Relaxed structures: R-3m RbSmSe2(10-11) on Pna21 ZnGeN2(100)

2 cells of RbSmSe2(10-11) on 2 of ZnGeN2(100), with [1-210] along [01-1]; the film is strained by +1.5% and −4.6% in the plane and +1.0% along its normal. The learned potential PET-MAD placed the film on the substrate, for up to three pairs of terminations. DFT then relaxed up to 6 Å on each side of the interface, with the rest of the substrate held and the rest of the film rigid, and the same atoms of each slab alone.

The interface (28 Ge, 56 N, 10 Rb, 20 Se, 10 Sm and 28 Zn atoms), relaxed in r2SCAN+rVV10:
152
Lattice="5.1819 6.4198 0 -5.1819 6.4198 0 0 0 51.2" pbc="T T F"
N 0.556 5.563 6.764
N 0.556 11.983 6.764
N 0.737 2.501 7.019
N 0.737 8.921 7.019
Zn -2.772 5.635 7.053
Zn 2.41 5.635 7.053
Ge -2.713 8.879 7.257
Ge 2.469 8.879 7.257
N -1.83 3.975 7.607
Ge 0.045 4.108 7.642
N -1.83 10.395 7.607
Ge 0.045 10.528 7.642
Zn 0.003 0.76 7.658
Zn 0.003 7.18 7.658
N -2.007 7.323 7.855
N 3.174 7.323 7.855
N 0.545 4.095 9.498
N 0.545 10.515 9.498
Zn -2.612 4.026 9.64
Zn 2.57 4.026 9.64
N -4.448 7.131 9.69
N 0.734 7.131 9.69
Ge -2.601 7.208 9.673
Ge 2.581 7.208 9.673
Ge 0.023 5.604 10.445
N -1.847 5.7 10.401
N 3.335 5.7 10.401
Ge 0.023 12.024 10.445
Zn 0.009 2.415 10.479
Zn 0.009 8.835 10.479
N -2.027 8.735 10.563
N 3.155 8.735 10.563
N 0.561 5.519 12.228
N 0.561 11.939 12.228
Zn -2.587 5.623 12.306
Zn 2.595 5.623 12.306
Ge -2.591 8.826 12.341
Ge 2.591 8.826 12.341
N 0.73 2.501 12.399
N 0.731 8.921 12.399
N -1.86 3.919 13.119
N -1.86 10.339 13.119
Zn 0.004 0.797 13.211
Ge 0 4.014 13.177
Zn 0.004 7.217 13.211
Ge 0 10.434 13.177
N -2.03 7.321 13.289
N 3.152 7.321 13.289
N 0.561 4.111 14.948
N 0.561 10.53 14.948
Zn -2.587 4.007 15.026
Zn 2.595 4.007 15.026
N -4.451 7.129 15.118
N 0.73 7.129 15.118
Ge -2.591 7.224 15.06
Ge 2.591 7.224 15.06
N -1.86 5.711 15.838
N 3.321 5.711 15.838
Zn 0.004 2.413 15.931
Ge 0 5.616 15.897
Zn 0.004 8.833 15.931
Ge 0 12.036 15.897
N -2.03 8.729 16.009
N 3.152 8.729 16.009
N 0.561 5.519 17.668
Zn -2.587 5.623 17.745
Zn 2.595 5.623 17.745
N 0.561 11.939 17.668
N 0.73 2.501 17.838
Ge -2.591 8.826 17.78
Ge 2.591 8.826 17.78
N 0.731 8.921 17.838
N -1.86 3.919 18.558
Ge 0 4.014 18.616
N -1.86 10.339 18.558
Ge 0 10.434 18.616
Zn 0.004 0.797 18.651
Zn 0.004 7.217 18.651
N -2.03 7.321 18.728
N 3.152 7.321 18.728
N 0.555 4.114 20.403
N 0.565 10.509 20.381
Zn -2.583 3.998 20.479
Zn 2.597 3.995 20.47
N 0.737 7.14 20.55
Ge -2.586 7.237 20.503
Ge 2.6 7.236 20.504
N -4.45 7.125 20.555
N 3.321 5.701 21.236
Zn -0.036 2.392 21.305
N -1.858 5.718 21.267
Ge -0.007 5.651 21.312
Ge -0.011 12.012 21.291
Zn 0.003 8.819 21.399
N -2.037 8.73 21.456
N 3.127 8.737 21.463
N 0.568 5.556 23.13
N 0.58 11.909 23.053
Zn -2.598 5.636 23.184
Zn 2.623 5.623 23.183
N 0.771 2.466 23.319
Ge 2.587 8.724 23.319
Ge -2.529 8.811 23.275
N 0.713 8.844 23.326
Ge -0.12 3.975 23.704
Zn -0.16 0.768 23.797
N -1.856 3.924 23.902
N -1.825 10.343 23.968
Ge -0.004 10.407 24
N -2.137 7.292 24.215
N 3.166 7.252 24.163
Zn -0.085 7.22 24.256
Se 0.875 10.861 26.172
Rb 2.836 5.534 26.336
Sm -2.619 6.777 26.346
Se 0.094 6.973 26.786
Se 1.951 2.467 28.131
Sm -0.501 9.456 28.289
Se 4.368 5.63 29.22
Rb -1.369 2.414 29.355
Rb 1.087 5.38 29.808
Se -2.151 5.431 30.696
Se 0.483 8.563 30.732
Sm 0.369 11.36 31.681
Sm -2.247 8.034 31.783
Se 0.234 1.218 32.663
Se 2.825 4.427 32.663
Rb -0.581 4.275 33.533
Rb 2.01 7.485 33.533
Se -1.399 7.334 34.4
Se 1.192 10.543 34.4
Sm -4.051 6.859 35.384
Sm -1.461 10.069 35.384
Se 1.065 3.168 36.37
Se 3.656 6.378 36.37
Rb -2.342 3.016 37.24
Rb 0.249 6.226 37.24
Se -3.16 6.074 38.107
Se -0.569 9.284 38.107
Sm -3.221 8.809 39.091
Sm -0.63 12.019 39.091
Se -0.778 1.916 39.925
Se 1.833 5.132 39.938
Rb -1.562 5.079 40.989
Rb 0.956 8.209 41.065
Se -2.397 8.195 41.765
Se 0.234 11.366 41.815
Sm 0.031 1.331 42.499
Sm 2.585 4.542 42.539
Se 0.163 3.841 43.675
Se 2.826 7.04 43.721
Rb -2.951 3.708 44.718

The strained slab of R-3m RbSmSe2(10-11) alone (10 Rb, 20 Se and 10 Sm atoms), relaxed in r2SCAN+rVV10:
40
Lattice="5.1819 6.4198 0 -5.1819 6.4198 0 0 0 32" pbc="T T F"
Rb 2.682 6.614 6.605
Se 2.058 9.708 7.532
Se -0.46 6.468 7.599
Sm -2.925 5.814 8.761
Sm -0.361 9.017 8.792
Se -0.608 11.853 9.492
Se -3.154 8.601 9.552
Rb -1.299 2.158 10.249
Rb 1.22 5.284 10.337
Se -2.135 5.202 11.393
Se 0.483 8.424 11.402
Sm -2.295 7.982 12.285
Sm 0.283 11.204 12.283
Se 0.211 1.084 13.255
Se 2.803 4.294 13.255
Rb -0.604 4.141 14.125
Rb 1.987 7.351 14.125
Se -1.422 7.2 14.992
Se 1.169 10.41 14.992
Sm -4.074 6.725 15.976
Sm -1.483 9.935 15.976
Se 1.042 3.034 16.962
Se 3.633 6.244 16.962
Rb 0.226 6.092 17.832
Rb 2.817 9.302 17.832
Se -3.183 5.94 18.699
Se -0.592 9.15 18.699
Sm -3.244 8.675 19.683
Sm -0.653 11.885 19.683
Se -0.801 1.782 20.517
Se 1.81 4.998 20.53
Rb -1.585 4.945 21.581
Rb 0.933 8.075 21.657
Se -2.419 8.061 22.357
Se 0.211 11.232 22.407
Sm 0.009 1.197 23.091
Sm 2.562 4.408 23.131
Se 0.14 3.707 24.267
Se 2.803 6.906 24.313
Rb 2.208 9.994 25.309
